Relaxed surfaces of BaGa2N4Mg2 (P4/m)

Miller indices refer to the conventional cell with roughly a = 8.4 Å, c = 3.4 Å. A slab's termination, or an adsorbate's site, needn't be the most stable one. Unless it was free, the lattice is the bulk crystal's, which may come from another functional.

A (110) slab (8 Ba, 16 Ga, 16 Mg and 32 N atoms), relaxed in r2SCAN:
72
Lattice="6.808 0 0 0 11.8868 0 0 0 27.6868" pbc="T T F"
Ba 1.718 6.256 7.957
Ba 6.801 0.194 8.194
N 1.642 2.34 8.891
N 5.155 2.329 8.938
N 3.33 8.004 9.007
N 0.086 8.072 8.994
Ga 3.407 3.178 9.114
Ga 6.794 3.31 9.152
Mg 5.09 8.935 9.262
Mg 1.735 9.105 9.439
N 3.356 4.86 9.936
N 0.048 4.956 9.959
N 5.145 10.895 10.152
N 1.661 10.987 10.185
Ga 3.44 6.858 10.505
Ga 6.776 6.903 10.496
Mg 1.737 1.204 10.658
Mg 5.067 1.182 10.662
Mg 5.102 4.744 11.032
Mg 1.707 4.744 11.133
Ga 3.415 10.933 11.166
Ga 6.797 10.91 11.255
N 1.709 6.848 11.611
N 5.105 6.861 11.593
N 3.405 1.049 11.783
N 6.801 1.052 11.75
Mg 1.711 8.65 12.632
Mg 5.095 8.676 12.606
N 0.006 9.788 12.808
N 3.396 9.819 12.77
Ga 3.408 2.629 12.903
Ga 6.801 2.615 12.898
N 1.694 3.661 12.907
N 5.11 3.681 12.868
Ba 1.701 -0.001 13.826
Ba 6.806 5.941 13.827
Ba 5.105 0.001 13.86
Ba 3.402 5.945 13.86
N 1.706 8.206 14.819
N 5.098 8.226 14.78
Ga 0.004 9.257 14.784
Ga 3.397 9.272 14.789
N 3.41 2.099 14.879
N 6.8 2.068 14.916
Mg 1.691 3.211 15.081
Mg 5.115 3.237 15.055
N 0.001 10.838 15.904
N 3.397 10.835 15.937
N 1.701 5.026 16.094
N 5.113 5.039 16.076
Ga 3.393 0.977 16.431
Ga 0.011 0.954 16.521
Mg 5.111 7.143 16.554
Mg 1.698 7.143 16.654
Mg 1.663 10.705 17.025
Mg 5.141 10.683 17.028
Ga 0.036 5.029 17.182
Ga 3.372 4.984 17.191
N 5.065 0.9 17.502
N 1.741 0.992 17.535
N 3.452 6.931 17.728
N 6.76 7.027 17.75
Mg 5.139 2.782 18.248
Mg 1.686 2.951 18.425
Ga 3.39 8.577 18.535
Ga 0.003 8.709 18.573
N 3.49 3.815 18.693
N 6.734 3.883 18.68
N 1.751 9.558 18.749
N 5.046 9.546 18.796
Ba 3.397 11.693 19.493
Ba 5.122 5.631 19.73

A (110) slab (4 Ba, 8 Ga, 8 Mg and 16 N atoms), relaxed in r2SCAN:
36
Lattice="3.404 0 0 0 11.8868 0 0 0 29.0921" pbc="T T F"
N 1.702 10.981 8.082
Mg 1.702 1.108 8.356
Ga 0 10.642 8.708
N 0 1.437 9.346
Ga 0 2.964 10.42
Mg 1.702 8.833 10.448
N 0 9.764 10.475
N 1.702 3.938 10.786
Ba 1.702 0.199 11.359
Ba 0 5.796 11.726
N 1.702 8.174 12.453
Ga 0 9.265 12.521
N 0 2.061 12.613
Mg 1.702 3.182 12.829
N 0 10.796 13.628
N 1.702 5.037 13.875
Ga 0 0.928 14.129
Mg 1.702 7.172 14.338
Mg 1.702 10.658 14.754
Ga 0 5.016 14.963
N 1.702 0.906 15.217
N 0 7.034 15.464
Mg 1.702 2.762 16.263
N 0 3.882 16.479
Ga 0 8.566 16.571
N 1.702 9.656 16.64
Ba 0 0.147 17.366
Ba 1.702 5.745 17.733
N 1.702 2.005 18.306
N 0 8.067 18.617
Mg 1.702 8.997 18.644
Ga 0 2.98 18.672
N 0 4.507 19.746
Ga 0 7.189 20.384
Mg 1.702 4.835 20.736
N 1.702 6.85 21.01

A (120) slab (12 Ba, 24 Ga, 24 Mg and 48 N atoms), relaxed in r2SCAN:
108
Lattice="6.808 0 0 0 18.7948 0 0 0 27.0769" pbc="T T F"
Ba 1.702 13.478 7.845
Mg 5.106 16.441 8.132
Mg 1.702 16.672 8.173
Mg 5.106 1.824 8.318
Mg 1.702 1.884 8.336
N 0.082 15.51 8.283
N 3.322 15.51 8.283
N 5.106 18.54 8.575
N 1.702 18.646 8.594
N 3.417 2.361 9.221
N 6.795 2.361 9.221
Ga 3.414 18.766 9.486
Ga 6.798 18.766 9.486
N 1.702 5.244 9.671
N 5.106 5.26 9.676
Ga 3.411 4.207 9.796
Ga 6.801 4.207 9.796
Ba 0 7.432 9.838
Ba 3.404 7.432 9.838
N 1.702 9.979 9.928
Ga 3.413 10.961 9.892
Ga 6.799 10.961 9.892
N 5.106 9.985 9.975
Ga 3.433 14.889 10.061
Ga 6.779 14.889 10.061
N 0.048 12.794 10.156
N 3.356 12.794 10.156
N 1.702 15.173 11.147
N 5.106 15.185 11.115
Mg 5.106 13.019 11.237
Mg 1.702 13.043 11.336
N 0.005 18.365 11.348
N 3.399 18.365 11.348
Mg 1.702 17.211 11.535
Mg 5.106 17.226 11.52
Ba 1.702 1.921 11.588
Ba 5.106 1.928 11.601
Mg 1.702 5.301 11.839
Mg 5.106 5.306 11.843
N 3.406 4.177 12.024
N 6.806 4.177 12.024
Mg 1.702 9.553 12.015
Mg 5.106 9.553 12.034
N 1.702 7.374 12.19
N 5.106 7.375 12.199
N 0.005 9.746 13.121
N 3.399 9.746 13.121
Ga 0.001 7.682 13.233
Ga 3.403 7.682 13.233
N 5.106 12.578 13.313
N 1.702 12.584 13.361
Ga 0.002 18.482 13.387
Ga 3.402 18.482 13.387
Ba 0 15.036 13.538
Ba 3.404 15.036 13.538
Ga 3.406 11.59 13.69
Ga 6.806 11.59 13.69
N 5.106 17.488 13.716
Ga 3.405 3.595 13.844
Ga 6.807 3.595 13.844
N 1.702 17.494 13.763
N 3.409 1.531 13.956
N 6.803 1.531 13.956
N 1.702 3.902 14.878
N 5.106 3.902 14.887
Mg 1.702 1.724 15.043
Mg 5.106 1.724 15.061
N 0.002 7.099 15.053
N 3.402 7.099 15.053
Mg 1.702 5.97 15.233
Mg 5.106 5.976 15.238
Ba 1.702 9.348 15.476
Ba 5.106 9.356 15.489
Mg 5.106 12.861 15.542
Mg 1.702 12.846 15.557
N 3.409 11.706 15.729
N 6.803 11.706 15.729
Mg 5.106 17.028 15.741
Mg 1.702 17.053 15.84
N 5.106 14.899 15.93
N 1.702 14.887 15.962
N 3.452 17.278 16.921
N 6.76 17.278 16.921
Ga 0.029 15.182 17.016
Ga 3.375 15.182 17.016
N 1.702 1.292 17.102
N 5.106 1.298 17.149
Ga 0.009 0.316 17.185
Ga 3.395 0.316 17.185
Ba 0 3.845 17.239
Ba 3.404 3.845 17.239
Ga 0.007 7.069 17.281
Ga 3.397 7.069 17.281
N 1.702 6.017 17.401
N 5.106 6.033 17.406
Ga 0.01 11.306 17.591
Ga 3.394 11.306 17.591
N 0.013 8.916 17.856
N 3.391 8.916 17.856
N 5.106 11.426 18.483
N 1.702 11.531 18.502
Mg 5.106 9.393 18.741
Mg 1.702 9.453 18.759
N 3.486 14.561 18.794
N 6.726 14.561 18.794
Mg 5.106 13.399 18.904
Mg 1.702 13.631 18.944
Ba 5.106 16.593 19.232

A (130) slab (8 Ba, 16 Ga, 16 Mg and 32 N atoms), relaxed in r2SCAN:
72
Lattice="3.404 0 0 0 26.5798 0 0 0 25.3293" pbc="T T F"
Mg 1.702 20.759 8.013
Ga 0 7.106 8.107
Ga 0 3.405 8.282
Mg 1.702 16.677 8.405
N 1.702 2.491 8.518
N 0 5.253 8.485
Ba 1.702 13.228 8.481
N 1.702 7.81 8.592
N 0 11.021 8.638
N 0 15.63 8.647
N 1.702 18.757 8.553
Mg 1.702 9.937 8.709
N 0 21.406 8.821
Ba 0 26.483 8.752
N 1.702 24.337 8.89
Ga 0 23.307 9.146
Ga 0 19.037 9.419
Mg 1.702 5.543 9.538
Ga 0 15.255 10.522
Mg 1.702 2.329 10.638
Ga 0 11.326 10.57
N 0 13.265 10.84
Mg 1.702 24.678 11.034
N 1.702 0.205 11.099
Ba 1.702 21.283 11.229
N 1.702 10.448 11.257
N 0 18.926 11.313
N 0 23.585 11.36
Ba 0 8.217 11.507
N 1.702 5.54 11.555
N 1.702 15.728 11.551
N 0 2.7 11.687
Mg 1.702 17.79 11.655
Ga 0 4.612 12.037
Mg 1.702 13.469 11.972
Ga 0 0.664 12.088
Ga 0 23.258 13.242
Ga 0 19.31 13.292
Mg 1.702 10.453 13.358
N 0 21.222 13.642
Mg 1.702 6.132 13.674
N 1.702 8.194 13.779
Ba 0 15.705 13.822
N 1.702 18.382 13.774
N 0 0.337 13.969
N 0 4.996 14.017
Ba 1.702 2.639 14.1
N 1.702 13.473 14.073
N 1.702 23.717 14.231
Mg 1.702 25.824 14.295
N 0 10.657 14.489
Mg 1.702 21.593 14.691
Ga 0 8.666 14.807
Ga 0 12.596 14.76
Mg 1.702 18.379 15.791
Ga 0 4.885 15.91
Ga 0 0.615 16.184
N 1.702 26.165 16.439
N 0 2.515 16.509
Mg 1.702 13.985 16.62
Ba 0 24.019 16.578
N 0 8.292 16.682
N 0 12.901 16.691
N 1.702 16.112 16.737
N 1.702 5.165 16.776
Ba 1.702 10.694 16.849
N 0 18.669 16.844
N 1.702 21.431 16.811
Mg 1.702 7.245 16.925
Ga 0 20.517 17.047
Ga 0 16.816 17.222
Mg 1.702 3.162 17.316

A (100) slab (8 Ba, 16 Ga, 16 Mg and 32 N atoms), relaxed in r2SCAN:
72
Lattice="6.808 0 0 0 8.4053 0 0 0 32.6105" pbc="T T F"
Ba 0 7.849 7.928
N 1.636 6.144 8.876
N 5.172 6.144 8.876
Mg 1.718 2.778 9.13
Mg 5.09 2.778 9.13
Ga 3.404 5.483 9.393
Ga 0 5.352 9.59
N 0 3.447 9.835
N 3.404 3.535 9.779
N 1.673 0.964 10.151
N 5.135 0.964 10.151
Mg 1.734 7.345 10.663
Mg 5.073 7.345 10.663
Ga 0 1.642 10.945
Ga 3.404 1.579 10.903
N 0 6.443 11.407
N 3.404 6.441 11.411
Ba 1.728 4.255 12.088
Ba 5.08 4.255 12.088
N 0 1.98 12.821
N 3.404 1.967 12.784
Ga 0 6.726 13.305
Ga 3.404 6.745 13.305
Mg 1.704 1.05 13.491
Mg 5.104 1.05 13.491
N 1.701 7.461 14.088
N 5.107 7.461 14.088
N 0 4.917 14.313
N 3.404 4.913 14.312
Ga 0 3.014 14.594
Ga 3.404 3.01 14.606
N 1.704 2.268 15.342
N 5.104 2.268 15.342
Mg 1.702 5.579 15.258
Mg 5.106 5.579 15.258
Ba 0 0.002 16.297
Ba 3.404 8.403 16.314
N 1.7 6.137 17.268
N 5.108 6.137 17.268
Mg 1.702 2.826 17.352
Mg 5.106 2.826 17.352
Ga 0 5.396 18.004
Ga 3.404 5.392 18.017
N 0 3.492 18.298
N 3.404 3.488 18.298
N 1.703 0.944 18.523
N 5.105 0.944 18.523
Mg 1.7 7.356 19.12
Mg 5.108 7.356 19.12
Ga 0 1.66 19.305
Ga 3.404 1.679 19.305
N 0 6.438 19.827
N 3.404 6.425 19.789
Ba 1.676 4.15 20.523
Ba 5.132 4.15 20.523
N 0 1.964 21.199
N 3.404 1.962 21.204
Ga 0 6.826 21.708
Ga 3.404 6.763 21.665
Mg 1.67 1.06 21.947
Mg 5.138 1.06 21.947
N 1.731 7.441 22.459
N 5.077 7.441 22.459
N 0 4.87 22.832
N 3.404 4.959 22.775
Ga 3.404 3.054 23.02
Ga 0 2.923 23.218
Mg 1.686 5.627 23.481
Mg 5.122 5.627 23.481
N 1.768 2.261 23.735
N 5.04 2.261 23.735
Ba 3.404 0.557 24.682
